Relaxed structures: LaPdNiGe2

Films of LaPdNiGe2 with (100) faces were cut to different thicknesses. Each has the bulk's composition, and bare surfaces. Indices refer to the conventional cell of the ordered crystal (P4/nmm). The in-plane lattice was held at the bulk's, and all atoms relaxed.

LaPdNiGe2 (P4/nmm), relaxed in PBEsol (GPAW):
{"group": "P4/nmm", "origin": 2, "cell": {"a": 4.227, "c": 9.862}, "sites": [["Ge", "2b", 0.25, 0.75, 0.5], ["Ge", "2c", 0.25, 0.25, 0.1441], ["La", "2c", 0.25, 0.25, 0.7398], ["Ni", "2c", 0.25, 0.25, 0.3839], ["Pd", "2a", 0.25, 0.75, 0]]}

LaPdNiGe2 (P4/nmm), relaxed in SOGGA (VASP):
{"group": "P4/nmm", "origin": 2, "cell": {"a": 4.201, "c": 9.847}, "sites": [["Ge", "2b", 0.25, 0.75, 0.5], ["Ge", "2c", 0.25, 0.25, 0.1446], ["La", "2c", 0.25, 0.25, 0.7397], ["Ni", "2c", 0.25, 0.25, 0.3838], ["Pd", "2a", 0.25, 0.75, 0]]}

The (100) surface of LaPdNiGe2 (P4/nmm), 4.2 Å film, relaxed in r2SCAN (VASP):
10
Lattice="4.2694 0 0 0 9.9054 0 0 0 15.1125" pbc="T T F"
Ge 0 1.417 6.431
Ge 2.135 4.915 6.37
La 0 7.275 6.639
Pd 2.135 0.228 6.72
Ni 0 3.779 6.667
Ni 2.135 6.127 8.445
Pd 0 9.677 8.392
La 2.135 2.631 8.474
Ge 0 4.99 8.742
Ge 2.135 8.488 8.681

The (100) surface of LaPdNiGe2 (P4/nmm), 4.2 Å film, relaxed in PBEsol (GPAW):
10
Lattice="4.2273 0 0 0 9.8616 0 0 0 15.1125" pbc="T T F"
Ge 0 1.413 6.405
Ge 2.114 4.895 6.362
Pd 2.114 0.197 6.713
Ni 0 3.763 6.672
La 0 7.259 6.675
La 2.114 2.603 8.438
Ni 2.114 6.099 8.44
Pd 0 9.665 8.4
Ge 2.114 8.448 8.707
Ge 0 4.966 8.75

The (100) surface of LaPdNiGe2 (P4/nmm), 4.2 Å film, relaxed in SOGGA (VASP):
10
Lattice="4.201 0 0 0 9.847 0 0 0 15.1125" pbc="T T F"
Ge 0 1.388 6.377
Ge 2.101 4.897 6.398
Pd 2.101 0.175 6.708
Ni 0 3.736 6.66
La 0 7.274 6.707
La 2.101 2.573 8.406
Pd 0 9.672 8.404
Ni 2.101 6.111 8.453
Ge 0 4.95 8.714
Ge 2.101 8.459 8.735

The (100) surface of LaPdNiGe2 (P4/nmm), 6.3 Å film, relaxed in r2SCAN (VASP):
15
Lattice="4.2694 0 0 0 9.9054 0 0 0 17.225" pbc="T T F"
Ge 2.135 4.944 6.365
Ge 0 1.404 6.522
La 0 7.279 6.495
Ni 0 3.827 6.612
Pd 2.135 0.125 6.748
La 2.135 2.596 8.612
Ge 0 5.022 8.612
Ni 2.135 6.071 8.612
Ge 2.135 8.379 8.612
Pd 0 9.816 8.612
Pd 2.135 0.125 10.477
Ni 0 3.827 10.613
Ge 0 1.404 10.703
La 0 7.279 10.73
Ge 2.135 4.944 10.86

The (100) surface of LaPdNiGe2 (P4/nmm), 6.3 Å film, relaxed in PBEsol (GPAW):
15
Lattice="4.2273 0 0 0 9.8616 0 0 0 17.225" pbc="T T F"
Ge 2.114 4.928 6.38
Ge 0 1.405 6.526
La 0 7.265 6.516
Ni 0 3.801 6.61
Pd 2.114 0.118 6.759
La 2.114 2.58 8.612
Ge 0 4.992 8.612
Ni 2.114 6.036 8.612
Ge 2.114 8.332 8.612
Pd 0 9.772 8.612
Pd 2.114 0.118 10.466
Ni 0 3.801 10.615
Ge 0 1.405 10.699
La 0 7.265 10.709
Ge 2.114 4.928 10.845

The (100) surface of LaPdNiGe2 (P4/nmm), 6.3 Å film, relaxed in SOGGA (VASP):
15
Lattice="4.201 0 0 0 9.847 0 0 0 17.225" pbc="T T F"
Ge 2.101 4.925 6.398
Ge 0 1.404 6.536
La 0 7.258 6.527
Ni 0 3.793 6.611
Pd 2.101 0.118 6.773
La 2.101 2.575 8.612
Ge 0 4.981 8.612
Ni 2.101 6.026 8.612
Ge 2.101 8.315 8.612
Pd 0 9.756 8.612
Pd 2.101 0.118 10.452
Ni 0 3.793 10.614
Ge 0 1.404 10.689
La 0 7.258 10.698
Ge 2.101 4.925 10.827

The (100) surface of LaPdNiGe2 (P4/nmm), 8.4 Å film, relaxed in r2SCAN (VASP):
20
Lattice="4.2694 0 0 0 9.9054 0 0 0 19.3375" pbc="T T F"
Ge 0 1.307 6.427
Ge 2.135 4.975 6.369
Ni 0 3.806 6.558
La 0 7.314 6.555
Pd 2.135 0.095 6.734
La 2.135 2.587 8.478
Ge 0 4.98 8.607
Ni 2.135 6.08 8.605
Pd 0 9.855 8.64
Ge 2.135 8.42 8.688
Ge 0 1.485 10.65
Pd 2.135 0.05 10.698
Ni 0 3.826 10.733
Ge 2.135 4.926 10.73
La 0 7.318 10.86
Pd 0 9.811 12.604
La 2.135 2.591 12.783
Ni 2.135 6.099 12.78
Ge 2.135 8.598 12.911
Ge 0 4.93 12.969

The (100) surface of LaPdNiGe2 (P4/nmm), 8.4 Å film, relaxed in PBEsol (GPAW):
20
Lattice="4.2273 0 0 0 9.8616 0 0 0 19.3375" pbc="T T F"
Ge 2.114 4.955 6.387
Ge 0 1.322 6.454
Ni 0 3.783 6.574
La 0 7.296 6.59
Pd 2.114 0.093 6.76
La 2.114 2.577 8.489
Ge 0 4.957 8.62
Ni 2.114 6.058 8.604
Pd 0 9.811 8.649
Ge 2.114 8.379 8.7
Ge 0 1.482 10.637
Pd 2.114 0.051 10.689
Ni 0 3.803 10.734
Ge 2.114 4.904 10.717
La 0 7.285 10.848
Pd 0 9.768 12.577
La 2.114 2.566 12.747
Ni 2.114 6.079 12.764
Ge 2.114 8.54 12.884
Ge 0 4.907 12.951

The (100) surface of LaPdNiGe2 (P4/nmm), 8.4 Å film, relaxed in SOGGA (VASP):
20
Lattice="4.201 0 0 0 9.847 0 0 0 19.3375" pbc="T T F"
Ge 2.101 4.954 6.411
Ge 0 1.322 6.477
Ni 0 3.776 6.577
La 0 7.292 6.608
Pd 2.101 0.094 6.786
La 2.101 2.578 8.499
Ge 0 4.95 8.618
Ni 2.101 6.05 8.615
Ge 2.101 8.361 8.708
Pd 0 9.795 8.659
Ge 0 1.486 10.629
Pd 2.101 0.052 10.678
Ni 0 3.797 10.722
Ge 2.101 4.897 10.719
La 0 7.269 10.839
Pd 0 9.753 12.551
La 2.101 2.555 12.73
Ni 2.101 6.071 12.76
Ge 0 4.893 12.926
Ge 2.101 8.525 12.861
